Relaxed crystal structures

Hf2Ta3C5 (I4/mmm), relaxed in r2SCAN:
{"group": "I4/mmm", "cell": {"a": 3.204, "c": 22.572}, "sites": [["Ta", "2a", 0, 0, 0], ["Ta", "4e", 0, 0, 0.2], ["Hf", "4e", 0, 0, 0.3996], ["C", "2b", 0, 0, 0.5], ["C", "4e", 0, 0, 0.1002], ["C", "4e", 0, 0, 0.2984]]}

Hf2Ta3C3N2 (I4/mmm), relaxed in r2SCAN:
{"group": "I4/mmm", "cell": {"a": 3.167, "c": 22.608}, "sites": [["Ta", "2a", 0, 0, 0], ["Hf", "4e", 0, 0, 0.1974], ["Ta", "4e", 0, 0, 0.4036], ["C", "2b", 0, 0, 0.5], ["C", "4e", 0, 0, 0.0987], ["N", "4e", 0, 0, 0.3]]}

Hf2TaW2C5 (I4/mmm), relaxed in r2SCAN:
{"group": "I4/mmm", "cell": {"a": 3.173, "c": 22.38}, "sites": [["Ta", "2a", 0, 0, 0], ["Hf", "4e", 0, 0, 0.1985], ["W", "4e", 0, 0, 0.4016], ["C", "2b", 0, 0, 0.5], ["C", "4e", 0, 0, 0.0979], ["C", "4e", 0, 0, 0.3034]]}

Hf4Ta5C5N4 (I4/mmm), relaxed in r2SCAN:
{"group": "I4/mmm", "cell": {"a": 9.559, "c": 4.477}, "sites": [["Ta", "2a", 0, 0, 0], ["Ta", "8h", 0.3359, 0.3359, 0], ["Hf", "8i", 0.3263, 0, 0], ["C", "2b", 0, 0, 0.5], ["C", "8h", 0.1687, 0.1687, 0], ["N", "8j", 0.1654, 0.5, 0]]}

Hf2Ta3C4N (I4/mmm), relaxed in r2SCAN:
{"group": "I4/mmm", "cell": {"a": 3.196, "c": 22.466}, "sites": [["Ta", "2a", 0, 0, 0], ["Ta", "4e", 0, 0, 0.2001], ["Hf", "4e", 0, 0, 0.3998], ["N", "2b", 0, 0, 0.5], ["C", "4e", 0, 0, 0.0992], ["C", "4e", 0, 0, 0.2986]]}
